Relaxed structures from a DFT study of Mg on Ga's site at the threading edge (a-type) dislocation in GaN (P63mc)

They can include metastable forms and reference structures, such as a clean host or a free molecule. Learned potentials proposed many of the starting structures, and made any amorphous part.

The defect in the dipole's cell (Ga339MgN340, net moment 1 μB), relaxed in r2SCAN:
680
Lattice="27.1054 0 -0.0001 1.511 27.6512 -0.0001 0 0 10.3674" pbc="T T T"
Ga 16.187 1.615 0
Ga 19.52 1.555 -0.001
Ga 22.859 1.603 0
Ga 12.818 1.77 0
Ga 26.247 1.753 0
Ga 2.555 1.933 0
Ga 9.425 1.946 0
Ga 4.121 4.734 0.001
Ga 7.865 4.753 0.001
Ga 19.521 7.012 -0.001
Ga 17.972 9.805 0.002
Ga 21.074 9.769 0.002
Ga 24.166 9.847 0.003
Ga 14.909 9.944 0.001
Ga 27.195 10.044 0.002
Ga 11.895 10.133 0.001
Ga 19.518 12.538 0.002
Ga 22.581 12.559 0.003
Ga 16.495 12.691 0
Ga 25.588 12.764 0.002
Ga 13.502 12.899 0
Ga 1.444 13.058 0
Ga 10.527 13.127 0
Ga 4.452 13.268 0
Ga 7.514 13.289 0
Ga 21.039 15.248 0.001
Ga 18.051 15.416 0.001
Ga 24.017 15.463 0
Ga 15.082 15.667 -0.001
Ga 26.979 15.768 0.002
Ga 12.082 15.866 0.001
Ga 2.894 15.975 0.003
Ga 9.048 16.017 0.002
Ga 5.969 16.058 0.002
Ga 19.65 18.075 0.002
Ga 16.74 18.418 0.005
Ga 25.324 18.479 0.006
Ga 13.706 18.608 0.001
Ga 1.268 18.685 0.005
Ga 10.627 18.749 0.003
Ga 4.376 18.797 0.003
Ga 7.507 18.817 0.003
Ga 18.856 21.117 0.021
Ga 23.198 21.134 0.001
Ga 2.652 21.489 0
Ga 9.119 21.542 0
Ga 5.891 21.558 0
Ga 21.025 23.703 0.007
Ga 17.53 23.899 0.01
Ga 24.54 23.915 0.005
Ga 14.146 24.078 -0.001
Ga 27.946 24.101 0.001
Ga 4.196 24.243 0
Ga 10.81 24.227 -0.001
Ga 7.506 24.284 0
Ga 19.344 26.496 0
Ga 22.717 26.497 0.001
Ga 15.94 26.664 0.002
Ga 26.138 26.665 0.002
Ga 2.441 26.841 0.001
Ga 12.554 26.839 0
Ga 5.834 26.992 -0.001
Ga 9.176 26.991 -0.001
N 17.975 9.81 1.946
N 21.078 9.773 1.946
N 24.173 9.852 1.946
N 14.903 9.952 1.948
N 11.876 10.148 1.946
N 27.211 10.054 1.944
N 3.034 10.378 1.925
N 8.941 10.421 1.925
N 5.987 10.652 1.901
N 19.525 12.547 1.937
N 22.578 12.568 1.937
N 16.499 12.696 1.941
N 25.581 12.776 1.941
N 13.508 12.919 1.945
N 1.435 13.069 1.939
N 10.532 13.139 1.939
N 4.437 13.296 1.931
N 7.526 13.317 1.931
N 21.047 15.259 1.921
N 18.039 15.402 1.932
N 24.019 15.473 1.933
N 15.085 15.688 1.944
N 26.971 15.785 1.943
N 12.088 15.883 1.943
N 2.884 15.993 1.941
N 9.058 16.034 1.941
N 5.969 16.071 1.941
N 19.592 18.017 1.885
N 22.468 18.122 1.915
N 16.707 18.448 1.944
N 25.355 18.499 1.943
N 13.689 18.624 1.944
N 1.28 18.697 1.946
N 4.381 18.803 1.947
N 7.51 18.823 1.947
N 10.625 18.759 1.946
N 18.577 21.209 1.903
N 23.433 21.171 1.939
N 15.482 21.311 1.945
N 26.57 21.343 1.949
N 19.522 1.534 1.964
N 16.191 1.591 1.966
N 22.858 1.575 1.965
N 26.25 1.725 1.965
N 12.814 1.75 1.965
N 2.559 1.909 1.968
N 9.419 1.926 1.968
N 5.993 2.087 1.974
N 17.881 4.279 1.96
N 21.165 4.264 1.96
N 24.473 4.333 1.961
N 14.584 4.372 1.962
N 0.731 4.493 1.964
N 11.239 4.537 1.964
N 4.167 4.707 1.973
N 7.816 4.727 1.973
N 19.523 7.006 1.954
N 22.734 7.027 1.954
N 16.321 7.073 1.955
N 25.956 7.141 1.955
N 13.118 7.213 1.956
N 2.093 7.36 1.953
N 9.89 7.415 1.954
N 5.211 7.797 1.952
N 6.78 7.809 1.953
N 12.315 21.45 1.951
N 2.674 21.484 1.953
N 9.113 21.538 1.953
N 5.896 21.551 1.954
N 21.033 23.645 1.984
N 17.504 23.912 1.972
N 24.552 23.896 1.97
N 14.134 24.068 1.96
N 27.952 24.08 1.962
N 4.196 24.222 1.961
N 10.808 24.212 1.96
N 7.506 24.268 1.961
N 19.35 26.468 1.971
N 22.714 26.463 1.971
N 15.935 26.647 1.966
N 26.139 26.635 1.966
N 2.441 26.812 1.965
N 12.552 26.817 1.964
N 5.83 26.966 1.967
N 9.178 26.968 1.967
Ga 22.18 19.904 2.545
Ga 17.85 0.678 2.592
Ga 21.192 0.674 2.592
Ga 14.468 0.833 2.593
Ga 24.584 0.823 2.593
Ga 0.888 0.999 2.594
Ga 11.082 1.006 2.594
Ga 4.307 1.17 2.591
Ga 7.679 1.172 2.591
Ga 16.215 3.44 2.592
Ga 19.52 3.382 2.592
Ga 22.831 3.422 2.592
Ga 12.878 3.591 2.593
Ga 26.186 3.563 2.593
Ga 2.483 3.75 2.597
Ga 9.497 3.77 2.597
Ga 5.994 3.966 2.597
Ga 17.907 6.122 2.593
Ga 21.135 6.105 2.593
Ga 14.683 6.217 2.592
Ga 24.375 6.174 2.592
Ga 0.53 6.33 2.592
Ga 11.446 6.379 2.591
Ga 3.819 6.531 2.593
Ga 8.173 6.554 2.594
Ga 19.518 8.845 2.595
Ga 16.399 8.914 2.596
Ga 22.651 8.864 2.596
Ga 25.759 8.977 2.597
Ga 13.321 9.057 2.596
Ga 1.701 9.186 2.597
Ga 10.29 9.249 2.597
Ga 4.611 9.554 2.59
Ga 7.377 9.572 2.59
Ga 17.976 11.642 2.594
Ga 21.058 11.6 2.594
Ga 24.136 11.682 2.596
Ga 14.941 11.795 2.594
Ga 27.153 11.896 2.594
Ga 11.945 12 2.593
Ga 3.007 12.199 2.593
Ga 8.973 12.243 2.592
Ga 5.988 12.408 2.592
Ga 19.509 14.362 2.59
Ga 22.581 14.379 2.594
Ga 16.491 14.527 2.592
Ga 25.582 14.606 2.592
Ga 13.525 14.769 2.591
Ga 1.437 14.9 2.593
Ga 10.53 14.972 2.592
Ga 4.446 15.1 2.595
Ga 7.507 15.122 2.594
Ga 21.029 17.048 2.581
Ga 18.062 17.222 2.576
Ga 24.012 17.284 2.591
Ga 15.14 17.538 2.59
Ga 26.934 17.62 2.595
Ga 12.12 17.721 2.591
Ga 2.859 17.815 2.595
Ga 5.952 17.892 2.593
Ga 9.054 17.858 2.593
Mg 19.719 19.821 2.641
Ga 16.985 20.296 2.566
Ga 25.08 20.315 2.59
Ga 13.859 20.456 2.586
Ga 28.218 20.52 2.589
Ga 4.305 20.63 2.59
Ga 10.693 20.59 2.589
Ga 7.504 20.651 2.59
Ga 19.144 22.913 2.591
Ga 22.893 22.942 2.597
Ga 15.764 23.13 2.582
Ga 26.313 23.16 2.588
Ga 2.56 23.312 2.589
Ga 12.434 23.281 2.587
Ga 5.864 23.384 2.59
Ga 9.145 23.372 2.589
Ga 21.028 25.549 2.59
Ga 17.595 25.734 2.594
Ga 24.469 25.731 2.592
Ga 14.204 25.9 2.591
Ga 27.884 25.912 2.592
Ga 4.167 26.062 2.591
Ga 7.505 26.111 2.59
Ga 10.836 26.053 2.59
N 17.911 6.127 4.546
N 21.128 6.112 4.546
N 14.708 6.217 4.545
N 24.35 6.18 4.545
N 0.449 6.322 4.542
N 11.532 6.365 4.542
N 3.562 6.49 4.522
N 8.436 6.511 4.522
N 19.516 8.84 4.539
N 16.401 8.905 4.539
N 22.644 8.86 4.539
N 13.339 9.042 4.538
N 25.743 8.966 4.537
N 1.663 9.166 4.533
N 10.332 9.225 4.534
N 4.539 9.539 4.502
N 7.453 9.557 4.503
N 17.967 11.628 4.534
N 21.057 11.59 4.534
N 24.143 11.669 4.534
N 14.937 11.781 4.536
N 27.159 11.88 4.534
N 11.942 11.979 4.536
N 3.004 12.193 4.524
N 8.979 12.236 4.525
N 5.989 12.373 4.513
N 19.501 14.344 4.522
N 22.593 14.363 4.525
N 16.492 14.524 4.531
N 25.592 14.596 4.531
N 13.518 14.748 4.536
N 1.444 14.89 4.533
N 10.524 14.96 4.534
N 4.453 15.084 4.529
N 7.5 15.105 4.529
N 21.047 17.007 4.502
N 18.093 17.242 4.514
N 23.996 17.286 4.517
N 15.154 17.519 4.535
N 26.921 17.611 4.537
N 12.123 17.71 4.538
N 2.855 17.807 4.538
N 9.051 17.85 4.538
N 5.949 17.886 4.538
N 21.819 19.874 4.525
N 17.153 20.255 4.535
N 24.934 20.305 4.545
N 13.911 20.452 4.546
N 28.175 20.521 4.547
N 4.292 20.635 4.546
N 10.706 20.591 4.546
N 7.503 20.656 4.546
N 17.846 0.701 4.56
N 21.196 0.7 4.559
N 14.469 0.855 4.557
N 24.584 0.851 4.557
N 0.886 1.028 4.558
N 11.084 1.029 4.558
N 4.312 1.203 4.562
N 7.674 1.204 4.562
N 19.519 3.398 4.553
N 22.829 3.442 4.553
N 16.216 3.456 4.553
N 12.886 3.604 4.554
N 26.177 3.583 4.554
N 2.47 3.764 4.561
N 9.511 3.78 4.561
N 5.995 4.026 4.574
N 20.256 19.858 4.619
N 19.21 22.95 4.569
N 22.858 22.958 4.568
N 15.786 23.132 4.554
N 26.295 23.171 4.557
N 2.553 23.33 4.553
N 12.441 23.294 4.552
N 5.861 23.4 4.551
N 9.145 23.386 4.551
N 21.032 25.583 4.567
N 17.603 25.748 4.562
N 24.466 25.756 4.559
N 14.207 25.92 4.557
N 27.881 25.939 4.557
N 4.169 26.09 4.557
N 7.505 26.133 4.556
N 10.833 26.077 4.557
Ga 4.884 7.715 5.086
Ga 7.11 7.731 5.088
Ga 16.187 1.615 5.183
Ga 19.52 1.555 5.183
Ga 22.859 1.603 5.184
Ga 12.818 1.771 5.184
Ga 26.247 1.753 5.184
Ga 2.555 1.934 5.184
Ga 9.425 1.946 5.183
Ga 5.995 2.12 5.181
Ga 17.88 4.293 5.182
Ga 21.162 4.28 5.182
Ga 14.59 4.386 5.18
Ga 24.466 4.352 5.181
Ga 0.711 4.507 5.179
Ga 11.261 4.546 5.178
Ga 4.121 4.734 5.185
Ga 7.866 4.753 5.185
Ga 19.521 7.012 5.183
Ga 22.72 7.033 5.182
Ga 16.332 7.075 5.182
Ga 25.911 7.144 5.181
Ga 13.165 7.211 5.179
Ga 1.946 7.351 5.18
Ga 10.041 7.403 5.18
Ga 17.973 9.805 5.186
Ga 21.074 9.769 5.186
Ga 24.166 9.847 5.187
Ga 14.909 9.944 5.185
Ga 27.195 10.044 5.186
Ga 11.895 10.133 5.184
Ga 3.013 10.376 5.18
Ga 8.968 10.418 5.179
Ga 5.99 10.576 5.168
Ga 19.519 12.539 5.186
Ga 22.581 12.559 5.188
Ga 16.496 12.692 5.185
Ga 25.589 12.764 5.185
Ga 13.502 12.899 5.183
Ga 1.444 13.058 5.184
Ga 10.527 13.127 5.184
Ga 4.452 13.267 5.183
Ga 7.514 13.289 5.183
Ga 21.04 15.247 5.187
Ga 18.054 15.42 5.182
Ga 24.02 15.462 5.187
Ga 15.082 15.668 5.183
Ga 26.98 15.768 5.186
Ga 12.083 15.866 5.185
Ga 2.895 15.975 5.187
Ga 9.048 16.017 5.186
Ga 5.969 16.058 5.186
Ga 19.656 18.085 5.203
Ga 22.422 18.103 5.187
Ga 16.744 18.42 5.18
Ga 25.328 18.478 5.193
Ga 13.708 18.608 5.185
Ga 1.27 18.685 5.189
Ga 10.628 18.749 5.186
Ga 4.377 18.797 5.187
Ga 7.508 18.817 5.186
Ga 18.867 21.125 5.204
Ga 23.22 21.14 5.193
Ga 15.587 21.288 5.178
Ga 26.5 21.336 5.185
Ga 12.344 21.448 5.182
Ga 2.653 21.489 5.184
Ga 9.12 21.542 5.184
Ga 5.892 21.558 5.184
Ga 21.026 23.705 5.192
Ga 17.527 23.903 5.188
Ga 24.543 23.918 5.191
Ga 14.147 24.077 5.183
Ga 27.946 24.101 5.185
Ga 4.196 24.243 5.184
Ga 10.81 24.227 5.183
Ga 7.507 24.284 5.183
Ga 19.344 26.497 5.184
Ga 22.717 26.497 5.184
Ga 15.939 26.665 5.187
Ga 26.138 26.666 5.186
Ga 2.441 26.841 5.185
Ga 12.554 26.839 5.184
Ga 5.834 26.992 5.183
Ga 9.176 26.991 5.183
N 19.521 1.532 7.148
N 16.191 1.589 7.149
N 22.857 1.575 7.149
N 12.816 1.748 7.149
N 26.25 1.725 7.148
N 17.88 4.279 7.144
N 21.164 4.264 7.144
N 24.473 4.334 7.145
N 14.584 4.372 7.145
N 0.731 4.494 7.148
N 11.24 4.536 7.148
N 19.523 7.007 7.138
N 22.734 7.028 7.138
N 16.321 7.074 7.139
N 25.956 7.143 7.139
N 13.118 7.213 7.14
N 2.093 7.36 7.137
N 9.89 7.415 7.137
N 5.211 7.797 7.136
N 6.78 7.808 7.136
N 17.976 9.813 7.13
N 21.078 9.776 7.13
N 24.171 9.856 7.13
N 14.905 9.954 7.131
N 11.877 10.148 7.129
N 27.211 10.054 7.128
N 3.034 10.377 7.109
N 8.942 10.421 7.109
N 5.987 10.652 7.085
N 19.526 12.556 7.121
N 22.574 12.577 7.122
N 16.502 12.702 7.125
N 25.582 12.775 7.125
N 13.509 12.918 7.128
N 1.435 13.069 7.122
N 10.533 13.139 7.123
N 4.437 13.296 7.115
N 7.526 13.317 7.115
N 21.038 15.285 7.105
N 18.047 15.423 7.114
N 24.021 15.473 7.118
N 15.085 15.687 7.127
N 26.973 15.784 7.127
N 12.088 15.883 7.127
N 2.885 15.992 7.125
N 9.058 16.034 7.125
N 5.969 16.071 7.125
N 19.572 18.1 7.112
N 22.486 18.13 7.094
N 16.696 18.442 7.118
N 25.362 18.499 7.128
N 13.687 18.623 7.127
N 1.283 18.697 7.129
N 4.382 18.803 7.131
N 7.51 18.823 7.131
N 10.624 18.759 7.13
N 18.59 21.157 7.127
N 23.461 21.175 7.118
N 15.495 21.301 7.129
N 26.576 21.342 7.135
N 12.317 21.449 7.135
N 2.676 21.484 7.137
N 9.114 21.538 7.137
N 5.898 21.551 7.138
N 14.138 24.063 7.144
N 27.954 24.081 7.146
N 4.197 24.223 7.145
N 10.809 24.211 7.144
N 7.507 24.268 7.144
N 2.442 26.813 7.148
N 12.553 26.815 7.148
N 2.559 1.909 7.151
N 9.42 1.925 7.152
N 5.994 2.087 7.158
N 4.167 4.707 7.156
N 7.816 4.727 7.157
N 21.033 23.642 7.167
N 17.513 23.889 7.152
N 24.555 23.9 7.155
N 19.35 26.464 7.155
N 22.714 26.463 7.155
N 15.939 26.64 7.15
N 26.14 26.636 7.15
N 5.83 26.967 7.15
N 9.179 26.968 7.15
Ga 19.907 19.927 7.694
Ga 22.136 19.953 7.685
Ga 17.849 0.675 7.776
Ga 21.192 0.674 7.776
Ga 14.47 0.829 7.777
Ga 24.585 0.824 7.777
Ga 0.888 0.999 7.778
Ga 11.083 1.004 7.777
Ga 4.308 1.17 7.775
Ga 7.68 1.172 7.775
Ga 16.215 3.439 7.776
Ga 19.519 3.381 7.776
Ga 22.83 3.422 7.776
Ga 12.879 3.589 7.776
Ga 26.186 3.564 7.777
Ga 2.483 3.75 7.781
Ga 9.497 3.769 7.78
Ga 5.994 3.966 7.781
Ga 17.907 6.122 7.777
Ga 21.134 6.106 7.777
Ga 14.683 6.217 7.776
Ga 24.374 6.175 7.776
Ga 0.53 6.331 7.775
Ga 11.447 6.378 7.775
Ga 3.819 6.531 7.776
Ga 8.174 6.554 7.777
Ga 19.519 8.846 7.779
Ga 16.4 8.915 7.779
Ga 22.65 8.866 7.779
Ga 25.758 8.978 7.78
Ga 13.322 9.058 7.779
Ga 1.701 9.186 7.781
Ga 10.29 9.248 7.78
Ga 4.611 9.554 7.774
Ga 7.378 9.572 7.773
Ga 17.978 11.645 7.778
Ga 21.057 11.604 7.778
Ga 24.133 11.686 7.779
Ga 14.943 11.798 7.778
Ga 27.152 11.896 7.777
Ga 11.946 12 7.776
Ga 3.007 12.198 7.777
Ga 8.973 12.243 7.776
Ga 5.988 12.408 7.776
Ga 19.511 14.373 7.776
Ga 22.575 14.392 7.777
Ga 16.498 14.536 7.774
Ga 25.582 14.606 7.777
Ga 13.525 14.768 7.775
Ga 1.438 14.899 7.777
Ga 10.53 14.971 7.776
Ga 4.447 15.1 7.779
Ga 7.507 15.122 7.778
Ga 21.038 17.081 7.761
Ga 18.052 17.24 7.773
Ga 24.012 17.289 7.774
Ga 15.134 17.534 7.774
Ga 26.937 17.619 7.779
Ga 12.118 17.721 7.775
Ga 2.861 17.814 7.778
Ga 5.953 17.892 7.777
Ga 9.054 17.858 7.777
Ga 16.983 20.262 7.774
Ga 25.078 20.314 7.776
Ga 13.862 20.455 7.768
Ga 28.22 20.52 7.773
Ga 4.306 20.63 7.774
Ga 10.694 20.589 7.772
Ga 7.505 20.651 7.774
Ga 19.157 22.917 7.783
Ga 22.9 22.935 7.778
Ga 15.765 23.121 7.768
Ga 26.314 23.158 7.771
Ga 2.561 23.312 7.773
Ga 12.435 23.28 7.771
Ga 5.864 23.384 7.774
Ga 9.145 23.372 7.773
Ga 21.03 25.548 7.774
Ga 17.598 25.721 7.776
Ga 24.47 25.732 7.776
Ga 14.206 25.897 7.775
Ga 27.884 25.912 7.776
Ga 4.167 26.062 7.775
Ga 7.506 26.111 7.774
Ga 10.837 26.052 7.774
N 17.845 0.701 9.743
N 21.195 0.7 9.743
N 14.47 0.854 9.74
N 24.584 0.851 9.74
N 0.886 1.028 9.742
N 11.084 1.029 9.742
N 4.312 1.203 9.746
N 7.674 1.204 9.746
N 19.519 3.397 9.737
N 22.829 3.442 9.737
N 16.216 3.455 9.737
N 12.887 3.604 9.737
N 26.177 3.583 9.737
N 2.47 3.764 9.745
N 9.511 3.78 9.745
N 17.911 6.126 9.73
N 21.128 6.112 9.73
N 14.708 6.217 9.729
N 24.35 6.18 9.729
N 0.449 6.322 9.725
N 11.532 6.365 9.726
N 3.562 6.49 9.706
N 8.436 6.511 9.706
N 19.516 8.84 9.723
N 16.401 8.904 9.722
N 22.644 8.86 9.723
N 13.339 9.042 9.721
N 25.743 8.966 9.72
N 1.663 9.166 9.716
N 10.332 9.224 9.717
N 4.539 9.539 9.686
N 7.453 9.556 9.687
N 17.967 11.627 9.717
N 21.057 11.59 9.717
N 24.143 11.669 9.717
N 14.936 11.78 9.719
N 27.159 11.881 9.718
N 11.942 11.979 9.72
N 3.004 12.193 9.708
N 8.979 12.236 9.708
N 5.989 12.373 9.696
N 19.5 14.343 9.706
N 22.591 14.363 9.707
N 16.491 14.522 9.712
N 25.591 14.596 9.715
N 13.517 14.747 9.72
N 1.444 14.89 9.716
N 10.523 14.96 9.717
N 4.452 15.084 9.713
N 7.5 15.105 9.713
N 21.047 17.002 9.672
N 18.08 17.235 9.697
N 23.99 17.288 9.705
N 15.151 17.518 9.72
N 26.919 17.612 9.721
N 12.122 17.71 9.722
N 2.854 17.807 9.722
N 9.05 17.849 9.722
N 5.948 17.886 9.721
N 20.246 19.852 9.742
N 21.815 19.866 9.737
N 17.133 20.248 9.727
N 24.929 20.306 9.734
N 13.906 20.453 9.728
N 28.174 20.521 9.732
N 4.291 20.635 9.73
N 10.704 20.591 9.729
N 7.502 20.656 9.729
N 19.213 22.948 9.746
N 15.786 23.132 9.738
N 26.295 23.171 9.74
N 2.553 23.33 9.737
N 12.44 23.294 9.736
N 5.861 23.4 9.735
N 9.145 23.386 9.735
N 17.603 25.744 9.743
N 24.465 25.756 9.744
N 14.207 25.92 9.74
N 27.881 25.939 9.741
N 4.169 26.09 9.741
N 7.505 26.133 9.739
N 10.833 26.077 9.74
N 5.995 4.026 9.757
N 22.857 22.958 9.751
N 21.032 25.583 9.751
Ga 4.884 7.715 10.27
Ga 7.11 7.731 10.271
Ga 5.995 2.12 10.364
Ga 17.88 4.293 10.366
Ga 21.162 4.28 10.366
Ga 14.59 4.386 10.364
Ga 24.466 4.352 10.365
Ga 0.711 4.507 10.362
Ga 11.261 4.546 10.361
Ga 22.72 7.033 10.366
Ga 16.332 7.075 10.365
Ga 25.911 7.144 10.364
Ga 13.165 7.211 10.363
Ga 1.946 7.351 10.364
Ga 10.041 7.403 10.364
Ga 3.012 10.376 10.364
Ga 8.968 10.418 10.363
Ga 5.989 10.576 10.352
Ga 22.41 18.108 10.362
Ga 15.581 21.288 10.362
Ga 26.496 21.335 10.365
Ga 12.342 21.448 10.366
